Relaxed structures from a DFT study of AlEt3 adsorbed on α-quartz SiO2(0001) with 9.7 geminal silanols per nm²

They can include metastable forms and reference structures, such as a clean host or a free molecule. Learned potentials proposed many of the starting structures, and made any amorphous part.

A slab (AlC6H43O84Si35), relaxed in r2SCAN+rVV10 with the first 56 atoms held:
169
Lattice="12.8783 0 0 -6.4392 11.153 0 0 0 30" pbc="T T F"
O 4.898 0.035 5
H 0.004 0.703 5.009
O 0.299 1.628 5
H 8.283 2.296 5.009
O 8.578 3.221 5
H 3.683 3.89 5.009
O 3.978 4.815 5
H -0.916 5.483 5.009
O -0.621 6.408 5
H 7.363 7.076 5.009
O 7.658 8.001 5
H 2.764 8.669 5.009
O 3.058 9.595 5
H -1.836 10.263 5.009
H 6.634 0.006 5.192
H 2.035 1.599 5.192
H 10.314 3.192 5.192
H 5.714 4.786 5.192
H 1.115 6.379 5.192
H -3.485 7.972 5.192
H 4.794 9.565 5.192
O 7.541 0.274 5.441
O 2.942 1.867 5.441
O -1.658 3.46 5.441
O 6.621 5.053 5.441
O 2.022 6.647 5.441
O -2.578 8.24 5.441
O 5.701 9.833 5.441
Si 4.106 0.968 6.098
Si -0.493 2.562 6.098
Si 7.786 4.155 6.098
Si 3.187 5.748 6.098
Si -1.413 7.341 6.098
Si 6.866 8.935 6.098
Si 2.267 10.528 6.098
O 9.677 0.513 6.697
O 5.077 2.107 6.697
O 0.478 3.7 6.697
O 8.757 5.293 6.697
O 4.157 6.887 6.697
O -0.442 8.48 6.697
O -5.042 10.073 6.697
O -0.869 1.538 7.291
O 7.41 3.131 7.291
O 2.81 4.724 7.291
O -1.789 6.317 7.291
O 6.49 7.911 7.291
O 1.891 9.504 7.291
O -2.709 11.097 7.291
Si 10.744 0.739 7.89
Si 6.144 2.333 7.89
Si 1.545 3.926 7.89
Si -3.054 5.519 7.89
Si 5.224 7.113 7.89
Si 0.625 8.706 7.89
Si -3.974 10.299 7.89
O 6.604 0.912 8.494
O 2.025 2.507 8.479
O 10.294 4.099 8.486
O 5.706 5.696 8.483
O 1.099 7.285 8.479
O -3.495 8.882 8.488
O 4.776 10.469 8.479
O 10.07 1.573 9.098
O 5.466 3.169 9.094
O 0.867 4.761 9.097
O 9.146 6.355 9.094
O 4.537 7.941 9.092
O -0.053 9.54 9.098
O -4.651 11.136 9.096
Si 1.755 1.48 9.696
Si 10.029 3.068 9.702
Si 5.43 4.664 9.695
Si 0.826 6.258 9.697
Si -3.77 7.848 9.699
Si 4.49 9.437 9.689
Si -0.099 11.032 9.709
O 4.891 0.075 10.4
O 0.304 1.7 10.369
O 8.575 3.268 10.378
O 3.975 4.88 10.362
O -0.625 6.474 10.37
O 7.649 8.062 10.36
O 3.033 9.645 10.35
O 7.486 0.121 10.825
O 2.898 1.718 10.814
O -1.705 3.311 10.819
O 6.569 4.892 10.82
O 1.969 6.499 10.815
O -2.638 8.077 10.83
O 5.624 9.667 10.817
Si 4.172 1.016 11.503
Si -0.406 2.631 11.486
Si 7.863 4.205 11.489
Si 3.268 5.815 11.475
Si -1.336 7.396 11.494
Si 6.926 8.987 11.47
Si 2.346 10.58 11.477
O 9.873 0.503 11.98
O 5.241 2.094 12.037
O 0.654 3.726 12.011
O 8.931 5.298 11.996
O 4.334 6.906 11.994
O -0.276 8.494 12.013
O -4.905 10.107 11.979
O 3.676 0.187 12.802
O -0.856 1.775 12.778
O 7.411 3.371 12.797
O 2.822 4.968 12.776
O -1.773 6.537 12.79
O 6.505 8.149 12.784
O 1.907 9.744 12.786
Si 10.786 0.862 13.272
Si 6.173 2.467 13.312
Si 1.567 4.098 13.299
Si -3.017 5.629 13.283
Si 5.255 7.25 13.286
Si 0.659 8.848 13.291
Si -3.95 10.355 13.259
O -3.168 9.094 13.881
O 6.934 1.229 14.021
O 2.29 2.839 14.028
O -2.265 4.37 13.968
O 5.991 5.995 13.989
O 1.406 7.596 13.991
O 5.132 10.766 13.956
H 6.527 0.367 14.246
H 10.199 3.517 14.201
H 5.58 5.132 14.194
H 0.989 6.737 14.203
H -3.589 8.256 14.166
H 4.724 9.904 14.184
H -5.934 10.967 14.188
H 8.893 1.534 14.273
O 9.85 1.72 14.298
H 4.302 3.181 14.316
O 5.256 3.373 14.321
H -0.3 4.784 14.324
O 0.651 4.993 14.314
H 8.006 6.334 14.345
O 8.962 6.513 14.322
H 3.391 7.975 14.297
O 4.347 8.162 14.295
O -0.226 9.759 14.317
H -1.178 9.573 14.368
O -4.968 11.045 14.386
H 1.899 2.455 14.835
H -0.423 2.455 15.189
H 4.221 0.514 15.317
H 7.159 8.544 15.439
Al 1.851 0.234 16.301
C 3.835 0.167 16.287
C -0.357 2.306 16.271
H -2.247 10.287 16.387
H 11.866 1.462 16.502
C 7.423 8.551 16.503
H 1.699 2.936 16.573
H -4.413 8.227 16.571
C 1.086 2.036 16.718
H -0.797 3.193 16.737
H 6.814 7.774 16.976
C -5.66 9.941 17.117
H 6.153 10.203 17.068
H 4.175 2.079 17.298
C 4.468 1.029 17.391
H 5.562 1 17.377
H 1.091 1.937 17.816
H -5.437 9.894 18.191
H 4.153 0.701 18.386

A slab (AlC6H43O84Si35), relaxed in r2SCAN+rVV10 with the first 56 atoms held:
169
Lattice="12.8783 0 0 -6.4392 11.153 0 0 0 30" pbc="T T F"
O 4.898 0.035 5
H 0.004 0.703 5.009
O 0.299 1.628 5
H 8.283 2.296 5.009
O 8.578 3.221 5
H 3.683 3.89 5.009
O 3.978 4.815 5
H -0.916 5.483 5.009
O -0.621 6.408 5
H 7.363 7.076 5.009
O 7.658 8.001 5
H 2.764 8.669 5.009
O 3.058 9.595 5
H -1.836 10.263 5.009
H 6.634 0.006 5.192
H 2.035 1.599 5.192
H 10.314 3.192 5.192
H 5.714 4.786 5.192
H 1.115 6.379 5.192
H -3.485 7.972 5.192
H 4.794 9.565 5.192
O 7.541 0.274 5.441
O 2.942 1.867 5.441
O -1.658 3.46 5.441
O 6.621 5.053 5.441
O 2.022 6.647 5.441
O -2.578 8.24 5.441
O 5.701 9.833 5.441
Si 4.106 0.968 6.098
Si -0.493 2.562 6.098
Si 7.786 4.155 6.098
Si 3.187 5.748 6.098
Si -1.413 7.341 6.098
Si 6.866 8.935 6.098
Si 2.267 10.528 6.098
O 9.677 0.513 6.697
O 5.077 2.107 6.697
O 0.478 3.7 6.697
O 8.757 5.293 6.697
O 4.157 6.887 6.697
O -0.442 8.48 6.697
O -5.042 10.073 6.697
O -0.869 1.538 7.291
O 7.41 3.131 7.291
O 2.81 4.724 7.291
O -1.789 6.317 7.291
O 6.49 7.911 7.291
O 1.891 9.504 7.291
O -2.709 11.097 7.291
Si 10.744 0.739 7.89
Si 6.144 2.333 7.89
Si 1.545 3.926 7.89
Si -3.054 5.519 7.89
Si 5.224 7.113 7.89
Si 0.625 8.706 7.89
Si -3.974 10.299 7.89
O 6.603 0.912 8.495
O 2.026 2.506 8.477
O 10.297 4.099 8.484
O 5.708 5.697 8.486
O 1.101 7.285 8.478
O -3.495 8.881 8.486
O 4.775 10.469 8.48
O 10.065 1.572 9.096
O 5.467 3.17 9.095
O 0.865 4.759 9.095
O 9.145 6.353 9.095
O 4.536 7.943 9.092
O -0.051 9.542 9.099
O -4.649 11.136 9.097
Si 1.756 1.48 9.695
Si 10.022 3.067 9.697
Si 5.428 4.664 9.697
Si 0.824 6.257 9.693
Si -3.772 7.847 9.696
Si 4.49 9.438 9.69
Si -0.097 11.034 9.712
O 4.896 0.08 10.409
O 0.303 1.703 10.364
O 8.567 3.276 10.366
O 3.97 4.878 10.356
O -0.632 6.474 10.357
O 7.645 8.06 10.352
O 3.036 9.647 10.359
O 7.492 0.127 10.823
O 2.899 1.72 10.812
O -1.719 3.301 10.822
O 6.561 4.89 10.829
O 1.962 6.495 10.816
O -2.642 8.077 10.829
O 5.627 9.671 10.815
Si 4.17 1.021 11.51
Si -0.41 2.632 11.479
Si 7.861 4.203 11.489
Si 3.265 5.812 11.472
Si -1.336 7.395 11.486
Si 6.925 8.982 11.466
Si 2.347 10.585 11.483
O 9.876 0.507 11.99
O 0.637 3.746 11.989
O 8.929 5.295 12.002
O 4.33 6.904 11.987
O -0.272 8.491 11.999
O -4.899 10.095 11.979
O 5.235 2.097 12.055
O 3.664 0.191 12.805
O -0.839 1.775 12.78
O 7.424 3.355 12.791
O 2.82 4.964 12.774
O -1.765 6.53 12.78
O 6.501 8.143 12.776
O 1.898 9.753 12.792
Si 10.803 0.857 13.273
Si 6.185 2.459 13.32
Si 1.551 4.105 13.279
Si -3.011 5.628 13.282
Si 5.251 7.244 13.28
Si 0.65 8.85 13.286
Si -3.939 10.331 13.256
O -3.114 9.083 13.854
O 5.144 10.753 13.947
O 6.936 1.21 14.019
O 2.262 2.829 13.993
O -2.261 4.37 13.97
O 5.987 5.99 13.98
O 1.399 7.602 13.99
H 6.519 0.352 14.237
H 10.207 3.514 14.198
H 5.58 5.125 14.189
H 0.981 6.743 14.2
H -3.526 8.249 14.167
H 4.727 9.895 14.172
H -5.918 10.902 14.235
H 8.93 1.526 14.309
O 9.885 1.719 14.313
O 5.307 3.386 14.341
H -0.312 4.789 14.309
O 0.64 4.997 14.299
O 8.983 6.527 14.323
H 3.383 7.973 14.282
O 4.338 8.16 14.284
H -1.216 9.545 14.305
O -0.264 9.748 14.302
H 8.027 6.356 14.362
O -4.949 10.948 14.431
H 4.379 3.13 14.463
H 1.763 2.326 14.646
H 4.038 0.803 15.252
H -0.158 2.17 15.297
H 7.075 8.379 15.359
C 3.647 0.853 16.279
C 0.022 2.241 16.378
C 7.176 8.337 16.45
Al -4.531 11.032 16.398
H 3.505 1.927 16.469
H 0.86 2.93 16.529
H -3.561 8.635 16.586
H 7.207 7.276 16.722
H -0.864 2.737 16.788
H 12.291 0.227 16.851
H 6.246 8.744 16.855
C -4.479 9.128 16.931
C 0.294 0.865 16.996
H 5.674 0.845 17.149
H -1.52 10.409 17.062
C 4.72 0.316 17.24
H -4.427 9.069 18.026
H 0.37 0.979 18.086
H 4.403 0.404 18.282

A slab (AlC6H43O84Si35), relaxed in r2SCAN+rVV10 with the first 56 atoms held:
169
Lattice="12.8783 0 0 -6.4392 11.153 0 0 0 30" pbc="T T F"
O 4.898 0.035 5
H 0.004 0.703 5.009
O 0.299 1.628 5
H 8.283 2.296 5.009
O 8.578 3.221 5
H 3.683 3.89 5.009
O 3.978 4.815 5
H -0.916 5.483 5.009
O -0.621 6.408 5
H 7.363 7.076 5.009
O 7.658 8.001 5
H 2.764 8.669 5.009
O 3.058 9.595 5
H -1.836 10.263 5.009
H 6.634 0.006 5.192
H 2.035 1.599 5.192
H 10.314 3.192 5.192
H 5.714 4.786 5.192
H 1.115 6.379 5.192
H -3.485 7.972 5.192
H 4.794 9.565 5.192
O 7.541 0.274 5.441
O 2.942 1.867 5.441
O -1.658 3.46 5.441
O 6.621 5.053 5.441
O 2.022 6.647 5.441
O -2.578 8.24 5.441
O 5.701 9.833 5.441
Si 4.106 0.968 6.098
Si -0.493 2.562 6.098
Si 7.786 4.155 6.098
Si 3.187 5.748 6.098
Si -1.413 7.341 6.098
Si 6.866 8.935 6.098
Si 2.267 10.528 6.098
O 9.677 0.513 6.697
O 5.077 2.107 6.697
O 0.478 3.7 6.697
O 8.757 5.293 6.697
O 4.157 6.887 6.697
O -0.442 8.48 6.697
O -5.042 10.073 6.697
O -0.869 1.538 7.291
O 7.41 3.131 7.291
O 2.81 4.724 7.291
O -1.789 6.317 7.291
O 6.49 7.911 7.291
O 1.891 9.504 7.291
O -2.709 11.097 7.291
Si 10.744 0.739 7.89
Si 6.144 2.333 7.89
Si 1.545 3.926 7.89
Si -3.054 5.519 7.89
Si 5.224 7.113 7.89
Si 0.625 8.706 7.89
Si -3.974 10.299 7.89
O 6.624 0.912 8.472
O 2.02 2.512 8.498
O 10.318 4.097 8.463
O 5.688 5.69 8.488
O 1.1 7.296 8.509
O -3.51 8.875 8.482
O 4.774 10.47 8.48
O 10.055 1.569 9.088
O 5.468 3.163 9.101
O 0.862 4.766 9.091
O 9.151 6.346 9.1
O 4.54 7.944 9.095
O -0.063 9.55 9.09
O -4.637 11.139 9.101
Si 1.751 1.477 9.71
Si 10.016 3.07 9.672
Si 5.417 4.659 9.703
Si 0.825 6.253 9.713
Si -3.778 7.843 9.697
Si 4.498 9.44 9.693
Si -0.09 11.045 9.693
O 8.554 3.308 10.304
O 4.909 0.141 10.381
O 0.286 1.669 10.368
O 3.963 4.853 10.378
O -0.628 6.463 10.39
O 7.64 8.032 10.361
O 3.047 9.647 10.37
O 7.493 0.13 10.808
O 2.881 1.723 10.848
O -1.739 3.287 10.812
O 6.551 4.901 10.83
O 1.96 6.462 10.848
O -2.634 8.092 10.814
O 5.644 9.675 10.806
Si 4.193 1.052 11.509
Si -0.449 2.593 11.472
Si 7.871 4.219 11.451
Si 3.248 5.755 11.514
Si -1.341 7.411 11.492
Si 6.932 8.975 11.469
Si 2.345 10.594 11.479
O 9.854 0.533 11.982
O 0.612 3.693 11.981
O 8.935 5.315 11.963
O -0.272 8.504 12.004
O -4.859 10.057 11.958
O 5.226 2.148 12.085
O 4.309 6.829 12.068
O 7.476 3.334 12.738
O 3.731 0.174 12.784
O -0.879 1.775 12.793
O 2.772 4.867 12.785
O -1.811 6.594 12.804
O 6.47 8.159 12.78
O 1.891 9.773 12.792
Si 10.752 0.872 13.291
Si 6.244 2.466 13.313
Si 1.438 4.123 13.292
Si -3.062 5.681 13.275
Si 5.254 7.24 13.321
Si 0.649 8.867 13.291
Si -3.981 10.454 13.259
O 6.962 1.182 13.98
O -2.312 4.434 13.989
O 6.06 6.026 14.023
O 1.398 7.631 14.009
O 5.065 10.769 13.976
H 1.676 1.892 14.081
O -3.311 9.232 14.068
H 0.557 0.051 14.217
O 1.502 0.29 14.159
H 6.539 0.32 14.18
O 1.903 2.858 14.239
H 10.163 3.569 14.198
O 0.534 5.117 14.209
H 0.966 6.774 14.208
H -3.7 8.344 14.201
H 4.661 9.905 14.198
H 8.882 1.556 14.307
O 9.834 1.765 14.302
H -0.414 4.89 14.274
H 5.678 5.163 14.287
H 7.924 6.365 14.272
O 8.88 6.573 14.27
O 4.345 8.147 14.332
H -1.222 9.585 14.326
O -0.269 9.771 14.302
O 5.506 3.431 14.398
H 3.395 7.934 14.369
H 4.863 3.041 15.011
H 3.442 5.3 15.136
H 4.218 1.205 15.258
H -0.467 2.055 15.585
Al 2.505 3.075 16.134
C 3.783 1.526 16.217
C 3.314 4.902 16.151
H 3.128 0.682 16.477
H 4.339 4.833 16.543
H 0.273 0.822 16.598
C -0.164 1.824 16.612
H 1.521 6.065 16.621
H 5.61 2.424 17.049
C 2.539 5.927 16.994
H 3.019 6.91 17.009
C 0.824 2.869 17.148
H 11.792 1.764 17.198
H 0.323 3.844 17.198
C 4.888 1.635 17.28
H 5.457 0.708 17.399
H 2.446 5.599 18.032
H 1.065 2.629 18.193
H 4.47 1.88 18.26
